Relaxed surfaces of Pr2Pt6Ga (C2/m)

Miller indices refer to the conventional cell with roughly a = 9.9 Å, b = 5.7 Å, c = 6.3 Å, beta = 103.8°. A slab's termination, or an adsorbate's site, needn't be the most stable one. Unless it was free, the lattice is the bulk crystal's, which may come from another functional.

A (001) slab with CO added as an adsorbate (1 C, 2 Ga, 1 O, 4 Pr and 12 Pt atoms), relaxed in RPBE with the first 12 atoms held:
20
Lattice="5.7358 0 0 2.8423 4.982 0 0 0 25.6634" pbc="T T F"
Pt 0.154 0.09 6.62
Pt 2.944 0.095 6.599
Pt 1.541 2.51 6.599
Pr 4.41 2.561 7.597
Ga 7.242 4.206 8.502
Pr 1.552 0.901 9.362
Pt 4.429 0.962 10.41
Pt 3.031 3.37 10.41
Pt 5.824 3.382 10.435
Pt 7.342 4.264 12.728
Pt 5.894 1.702 12.753
Pt 4.399 4.276 12.753
Pr 3.019 1.767 13.789
Ga 5.975 3.404 14.706
Pr 0.119 0.123 15.563
Pt 2.947 0.215 16.542
Pt 4.311 2.613 16.518
Pt 7.216 2.641 16.868
C 1.48 2.577 18.795
O 7.188 2.57 19.951

A (001) slab with CO added as an adsorbate (1 C, 2 Ga, 1 O, 4 Pr and 12 Pt atoms), relaxed in RPBE with the first 12 atoms held:
20
Lattice="5.7358 0 0 2.8423 4.982 0 0 0 25.6634" pbc="T T F"
Pt 0.154 0.09 6.62
Pt 2.944 0.095 6.599
Pt 1.541 2.51 6.599
Pr 4.41 2.561 7.597
Ga 7.242 4.206 8.502
Pr 1.552 0.901 9.362
Pt 4.429 0.962 10.41
Pt 3.031 3.37 10.41
Pt 5.824 3.382 10.435
Pt 7.342 4.264 12.728
Pt 5.894 1.702 12.753
Pt 4.399 4.276 12.753
Pr 3.03 1.76 13.685
Ga 5.919 3.438 14.665
Pr 0.176 0.102 15.542
Pt 4.399 2.555 16.645
Pt 3.042 0.178 16.673
Pt 1.663 2.554 16.674
C 5.886 3.416 17.908
O 5.886 3.419 19.106

A (001) slab with CO added as an adsorbate (1 C, 2 Ga, 1 O, 4 Pr and 12 Pt atoms), relaxed in RPBE with the first 12 atoms held:
20
Lattice="5.7358 0 0 2.8423 4.982 0 0 0 25.6634" pbc="T T F"
Pt 0.154 0.09 6.62
Pt 2.944 0.095 6.599
Pt 1.541 2.51 6.599
Pr 4.41 2.561 7.597
Ga 7.242 4.206 8.502
Pr 1.552 0.901 9.362
Pt 4.429 0.962 10.41
Pt 3.031 3.37 10.41
Pt 5.824 3.382 10.435
Pt 7.342 4.264 12.728
Pt 5.894 1.702 12.753
Pt 4.399 4.276 12.753
Pr 3.031 1.751 13.715
Ga 5.922 3.452 14.673
Pr 0.172 0.118 15.534
Pt 3.042 0.159 16.571
Pt 1.668 2.539 16.715
Pt 4.396 2.549 16.678
C 5.88 2.373 18.106
O 5.881 2.394 19.283

A (001) slab (2 Ga, 4 Pr and 12 Pt atoms), relaxed in RPBE with the first 12 atoms held:
18
Lattice="5.7358 0 0 2.8423 4.982 0 0 0 25.6634" pbc="T T F"
Pt 0.154 0.09 6.62
Pt 2.944 0.095 6.599
Pt 1.541 2.51 6.599
Pr 4.41 2.561 7.597
Ga 7.242 4.206 8.502
Pr 1.552 0.901 9.362
Pt 4.429 0.962 10.41
Pt 3.031 3.37 10.41
Pt 5.824 3.382 10.435
Pt 7.342 4.264 12.728
Pt 5.894 1.702 12.753
Pt 4.399 4.276 12.753
Pr 3.033 1.762 13.797
Ga 5.924 3.442 14.663
Pr 0.177 0.105 15.566
Pt 4.432 2.576 16.545
Pt 3.046 0.157 16.564
Pt 1.644 2.571 16.564
